Relaxed structures from a DFT study of the reaction Cl* + H* → HCl(g) (recombinative desorption) at the two atoms of one dimer (Ge-Cl and Sn-H) on otherwise H-covered Ge(001)-2×1

They can include metastable forms and reference structures, such as a clean host or a free molecule. Learned potentials proposed many of the starting structures, and made any amorphous part.

A slab (ClGe111H47Sn), relaxed in r2SCAN+rVV10 with the first 64 atoms held:
160
Lattice="16.001 0 0 0 16.001 0 0 0 25" pbc="T T F"
H 2 0.829 6
H 6 0.829 6
H 10.001 0.829 6
H 14.001 0.829 6
H 2 3.171 6
H 6 3.171 6
H 10.001 3.171 6
H 14.001 3.171 6
H 2 4.829 6
H 6 4.829 6
H 10.001 4.829 6
H 14.001 4.829 6
H 2 7.171 6
H 6 7.171 6
H 10.001 7.171 6
H 14.001 7.171 6
H 2 8.83 6
H 6 8.83 6
H 10.001 8.83 6
H 14.001 8.83 6
H 2 11.172 6
H 6 11.172 6
H 10.001 11.172 6
H 14.001 11.172 6
H 2 12.83 6
H 6 12.83 6
H 10.001 12.83 6
H 14.001 12.83 6
H 2 15.172 6
H 6 15.172 6
H 10.001 15.172 6
H 14.001 15.172 6
Ge 2 2 7
Ge 6 2 7
Ge 10.001 2 7
Ge 14.001 2 7
Ge 2 6 7
Ge 6 6 7
Ge 10.001 6 7
Ge 14.001 6 7
Ge 2 10.001 7
Ge 6 10.001 7
Ge 10.001 10.001 7
Ge 14.001 10.001 7
Ge 2 14.001 7
Ge 6 14.001 7
Ge 10.001 14.001 7
Ge 14.001 14.001 7
Ge 0 2 8.414
Ge 4 2 8.414
Ge 8.001 2 8.414
Ge 12.001 2 8.414
Ge 0 6 8.414
Ge 4 6 8.414
Ge 8.001 6 8.414
Ge 12.001 6 8.414
Ge 0 10.001 8.414
Ge 4 10.001 8.414
Ge 8.001 10.001 8.414
Ge 12.001 10.001 8.414
Ge 0 14.001 8.414
Ge 4 14.001 8.414
Ge 8.001 14.001 8.414
Ge 12.001 14.001 8.414
Ge 4.03 0 9.822
Ge 7.965 0 9.819
Ge 12.032 0 9.822
Ge 15.97 0 9.821
Ge 4.028 3.998 9.818
Ge 7.97 4.002 9.824
Ge 12.028 4.001 9.825
Ge 15.973 3.998 9.819
Ge 4.032 8 9.822
Ge 7.974 8.001 9.829
Ge 12.035 8 9.825
Ge 15.968 8.001 9.826
Ge 4.028 12.003 9.818
Ge 7.97 12 9.824
Ge 12.029 11.999 9.825
Ge 15.973 12.003 9.819
Ge 1.999 0 11.149
Ge 9.996 0 11.141
Ge 2 4 11.149
Ge 2 12.001 11.149
Ge 9.999 4.009 11.16
Ge 2.001 8 11.15
Ge 10.008 8.001 11.161
Ge 9.999 11.992 11.16
Ge 5.998 0 11.319
Ge 14.003 0 11.318
Ge 5.994 3.994 11.311
Ge 14.006 3.993 11.312
Ge 6.001 8 11.321
Ge 13.999 8 11.329
Ge 5.994 12.007 11.311
Ge 14.006 12.008 11.311
Ge 1.999 2 12.512
Ge 9.996 1.997 12.508
Ge 2.004 6 12.512
Ge 10.011 6.009 12.54
Ge 2.004 10.001 12.512
Ge 10.011 9.992 12.541
Ge 1.999 14.001 12.512
Ge 9.996 14.004 12.507
Ge 5.996 1.999 12.78
Ge 14.002 1.997 12.781
Ge 5.986 5.989 12.77
Ge 14.016 5.984 12.776
Ge 5.986 10.012 12.77
Ge 14.016 10.017 12.776
Ge 5.996 14.002 12.78
Ge 14.002 14.003 12.78
Ge 0.118 2 14.073
Ge 3.88 2 14.071
Ge 8.114 1.997 14.068
Ge 11.88 1.978 14.062
Ge 11.917 5.929 14.082
Ge 0.125 5.998 14.072
Ge 3.881 5.999 14.075
Ge 8.092 5.972 14.066
Ge 0.125 10.003 14.072
Ge 3.881 10.001 14.075
Ge 8.092 10.03 14.067
Ge 11.918 10.072 14.082
Ge 0.118 14.001 14.073
Ge 3.88 14.001 14.072
Ge 8.114 14.004 14.068
Ge 11.879 14.023 14.062
Ge 0.753 0 15.333
Ge 3.248 0 15.333
Ge 8.747 0 15.332
Ge 11.241 0 15.332
Ge 0.755 3.999 15.335
Ge 3.25 3.999 15.336
Ge 8.751 3.988 15.341
Ge 11.246 3.952 15.334
Ge 0.758 8 15.33
Ge 3.255 8 15.338
Ge 8.63 8.001 15.328
Ge 0.756 12.002 15.335
Ge 3.251 12.002 15.336
Ge 8.75 12.014 15.341
Ge 11.246 12.049 15.334
Sn 11.304 8.001 15.55
H 0.216 -0.001 16.775
H 3.784 0.001 16.774
H 8.209 0 16.773
H 11.785 0 16.771
H 0.217 3.999 16.775
H 3.788 3.998 16.776
H 8.212 3.987 16.78
H 11.785 3.96 16.774
H 0.216 8 16.77
H 3.788 8.001 16.779
H 0.217 12 16.775
H 3.788 12.004 16.776
H 8.211 12.013 16.78
H 11.784 12.043 16.775
H 11.863 8.001 17.175
Cl 7.603 8.001 17.268

A slab (Ge111H46Sn), relaxed in r2SCAN+rVV10 with the first 64 atoms held:
158
Lattice="16.001 0 0 0 16.001 0 0 0 25" pbc="T T F"
H 2 0.829 6
H 6 0.829 6
H 10.001 0.829 6
H 14.001 0.829 6
H 2 3.171 6
H 6 3.171 6
H 10.001 3.171 6
H 14.001 3.171 6
H 2 4.829 6
H 6 4.829 6
H 10.001 4.829 6
H 14.001 4.829 6
H 2 7.171 6
H 6 7.171 6
H 10.001 7.171 6
H 14.001 7.171 6
H 2 8.83 6
H 6 8.83 6
H 10.001 8.83 6
H 14.001 8.83 6
H 2 11.172 6
H 6 11.172 6
H 10.001 11.172 6
H 14.001 11.172 6
H 2 12.83 6
H 6 12.83 6
H 10.001 12.83 6
H 14.001 12.83 6
H 2 15.172 6
H 6 15.172 6
H 10.001 15.172 6
H 14.001 15.172 6
Ge 2 2 7
Ge 6 2 7
Ge 10.001 2 7
Ge 14.001 2 7
Ge 2 6 7
Ge 6 6 7
Ge 10.001 6 7
Ge 14.001 6 7
Ge 2 10.001 7
Ge 6 10.001 7
Ge 10.001 10.001 7
Ge 14.001 10.001 7
Ge 2 14.001 7
Ge 6 14.001 7
Ge 10.001 14.001 7
Ge 14.001 14.001 7
Ge 0 2 8.414
Ge 4 2 8.414
Ge 8.001 2 8.414
Ge 12.001 2 8.414
Ge 0 6 8.414
Ge 4 6 8.414
Ge 8.001 6 8.414
Ge 12.001 6 8.414
Ge 0 10.001 8.414
Ge 4 10.001 8.414
Ge 8.001 10.001 8.414
Ge 12.001 10.001 8.414
Ge 0 14.001 8.414
Ge 4 14.001 8.414
Ge 8.001 14.001 8.414
Ge 12.001 14.001 8.414
Ge 4.032 0 9.822
Ge 7.968 0 9.82
Ge 12.036 0 9.82
Ge 15.972 0 9.819
Ge 4.027 3.999 9.819
Ge 7.971 4.002 9.825
Ge 12.028 4.004 9.829
Ge 15.966 4 9.82
Ge 4.029 8 9.82
Ge 7.976 8.001 9.824
Ge 12.044 8 9.825
Ge 15.964 8.001 9.824
Ge 4.026 12.002 9.819
Ge 7.971 11.999 9.825
Ge 12.028 11.996 9.829
Ge 15.966 12.002 9.82
Ge 2.001 0 11.148
Ge 10.001 0 11.139
Ge 1.997 3.999 11.146
Ge 1.998 8.001 11.147
Ge 1.997 12.002 11.146
Ge 9.994 4.011 11.168
Ge 10.01 8 11.153
Ge 9.994 11.99 11.168
Ge 6.001 0 11.319
Ge 14.007 0 11.315
Ge 5.996 3.991 11.311
Ge 14.002 4.003 11.321
Ge 6.002 8 11.311
Ge 14.006 8 11.336
Ge 5.996 12.01 11.311
Ge 14.003 11.998 11.321
Ge 1.999 2 12.51
Ge 10.003 1.995 12.507
Ge 1.999 6 12.508
Ge 10.05 6.025 12.549
Ge 1.999 10.001 12.508
Ge 10.05 9.975 12.55
Ge 2 14.001 12.51
Ge 10.003 14.006 12.507
Ge 6 1.999 12.783
Ge 14.003 1.997 12.775
Ge 5.983 5.996 12.761
Ge 13.99 5.992 12.793
Ge 5.983 10.005 12.761
Ge 13.991 10.009 12.793
Ge 6 14.002 12.783
Ge 14.003 14.004 12.775
Ge 0.118 2.001 14.07
Ge 3.882 1.999 14.069
Ge 8.122 1.997 14.067
Ge 11.888 1.988 14.061
Ge 0.117 5.999 14.064
Ge 3.879 5.998 14.068
Ge 8.082 5.97 14.08
Ge 11.913 6.059 14.145
Ge 11.915 9.943 14.145
Ge 0.117 10.002 14.064
Ge 3.879 10.003 14.069
Ge 8.081 10.031 14.08
Ge 0.118 14.001 14.07
Ge 3.882 14.002 14.069
Ge 8.122 14.004 14.067
Ge 11.888 14.013 14.061
Ge 9.006 8.001 15.044
Ge 0.752 0 15.33
Ge 3.247 0 15.331
Ge 8.76 0 15.333
Ge 11.255 0 15.327
Ge 0.753 4.002 15.329
Ge 3.247 3.998 15.331
Ge 8.797 3.984 15.329
Ge 11.292 3.997 15.304
Ge 0.752 8.001 15.324
Ge 3.249 8.001 15.327
Ge 0.753 11.999 15.329
Ge 3.247 12.003 15.331
Ge 8.797 12.017 15.329
Ge 11.292 12.005 15.304
Sn 11.563 8.001 15.996
H 0.219 -0.001 16.773
H 3.785 0.001 16.772
H 8.221 0 16.774
H 11.791 0.001 16.769
H 0.22 4.001 16.772
H 3.787 4.002 16.771
H 8.239 4.002 16.762
H 11.787 3.96 16.762
H 0.222 8 16.768
H 3.787 8.001 16.768
H 0.219 11.999 16.772
H 3.787 12 16.771
H 8.239 11.998 16.763
H 11.787 12.043 16.762

A slab (Ge111H46Sn), relaxed in r2SCAN+rVV10 with the first 64 atoms held:
158
Lattice="16.001 0 0 0 16.001 0 0 0 25" pbc="T T F"
H 2 0.829 6
H 6 0.829 6
H 10.001 0.829 6
H 14.001 0.829 6
H 2 3.171 6
H 6 3.171 6
H 10.001 3.171 6
H 14.001 3.171 6
H 2 4.829 6
H 6 4.829 6
H 10.001 4.829 6
H 14.001 4.829 6
H 2 7.171 6
H 6 7.171 6
H 10.001 7.171 6
H 14.001 7.171 6
H 2 8.83 6
H 6 8.83 6
H 10.001 8.83 6
H 14.001 8.83 6
H 2 11.172 6
H 6 11.172 6
H 10.001 11.172 6
H 14.001 11.172 6
H 2 12.83 6
H 6 12.83 6
H 10.001 12.83 6
H 14.001 12.83 6
H 2 15.172 6
H 6 15.172 6
H 10.001 15.172 6
H 14.001 15.172 6
Ge 2 2 7
Ge 6 2 7
Ge 10.001 2 7
Ge 14.001 2 7
Ge 2 6 7
Ge 6 6 7
Ge 10.001 6 7
Ge 14.001 6 7
Ge 2 10.001 7
Ge 6 10.001 7
Ge 10.001 10.001 7
Ge 14.001 10.001 7
Ge 2 14.001 7
Ge 6 14.001 7
Ge 10.001 14.001 7
Ge 14.001 14.001 7
Ge 0 2 8.414
Ge 4 2 8.414
Ge 8.001 2 8.414
Ge 12.001 2 8.414
Ge 0 6 8.414
Ge 4 6 8.414
Ge 8.001 6 8.414
Ge 12.001 6 8.414
Ge 0 10.001 8.414
Ge 4 10.001 8.414
Ge 8.001 10.001 8.414
Ge 12.001 10.001 8.414
Ge 0 14.001 8.414
Ge 4 14.001 8.414
Ge 8.001 14.001 8.414
Ge 12.001 14.001 8.414
Ge 4.029 0 9.82
Ge 7.962 0 9.818
Ge 12.03 0 9.822
Ge 15.969 0 9.822
Ge 4.035 4 9.822
Ge 7.97 4.003 9.825
Ge 12.029 4.002 9.826
Ge 15.975 3.998 9.819
Ge 4.037 8 9.822
Ge 7.967 8.001 9.83
Ge 12.029 8 9.822
Ge 15.972 8.001 9.824
Ge 4.035 12.001 9.822
Ge 7.969 11.999 9.825
Ge 12.029 11.999 9.826
Ge 15.975 12.003 9.819
Ge 1.999 0 11.148
Ge 9.993 0 11.139
Ge 2.003 4 11.147
Ge 2.004 8 11.147
Ge 2.003 12.001 11.147
Ge 10 4.004 11.162
Ge 10.005 8.001 11.159
Ge 10 11.998 11.161
Ge 5.994 0 11.316
Ge 14 0 11.318
Ge 6 4.004 11.323
Ge 14.006 3.99 11.31
Ge 5.997 8.001 11.331
Ge 13.996 8.001 11.317
Ge 6 11.996 11.323
Ge 14.006 12.011 11.31
Ge 1.999 2 12.511
Ge 9.99 1.994 12.508
Ge 2.007 6 12.509
Ge 9.97 6.013 12.545
Ge 2.007 10.001 12.509
Ge 9.971 9.99 12.544
Ge 1.999 14.001 12.511
Ge 9.99 14.008 12.508
Ge 5.997 1.999 12.776
Ge 14 1.997 12.783
Ge 6.018 5.998 12.792
Ge 14.024 5.991 12.765
Ge 6.018 10.003 12.793
Ge 14.024 10.01 12.765
Ge 5.997 14.002 12.776
Ge 14 14.004 12.783
Ge 0.118 2 14.071
Ge 3.882 2 14.069
Ge 8.108 2.005 14.068
Ge 11.874 1.976 14.061
Ge 11.928 5.899 14.075
Ge 0.127 5.998 14.07
Ge 3.89 6 14.065
Ge 8.101 6.102 14.145
Ge 8.103 9.898 14.144
Ge 0.127 10.003 14.07
Ge 3.89 10 14.065
Ge 11.927 10.101 14.074
Ge 0.118 14.001 14.071
Ge 3.882 14 14.069
Ge 8.108 13.996 14.068
Ge 11.874 14.024 14.061
Sn 10.856 8 15.195
Ge 0.753 0 15.332
Ge 3.248 0 15.33
Ge 8.738 0 15.329
Ge 11.233 0 15.332
Ge 11.209 3.942 15.33
Ge 0.757 3.998 15.332
Ge 3.252 4.003 15.329
Ge 8.713 4.025 15.316
Ge 0.756 8 15.328
Ge 3.253 8 15.327
Ge 0.757 12.003 15.332
Ge 3.252 11.998 15.329
Ge 8.714 11.976 15.316
Ge 11.209 12.058 15.329
Ge 8.229 8 15.818
H 0.217 -0.001 16.774
H 3.783 0.001 16.772
H 8.206 -0.001 16.773
H 11.777 0 16.771
H 0.218 4.002 16.773
H 3.785 4 16.771
H 8.22 3.974 16.774
H 11.77 3.965 16.762
H 0.216 8 16.769
H 3.783 8.001 16.771
H 0.218 11.998 16.773
H 3.785 12.002 16.772
H 8.22 12.026 16.774
H 11.77 12.037 16.762
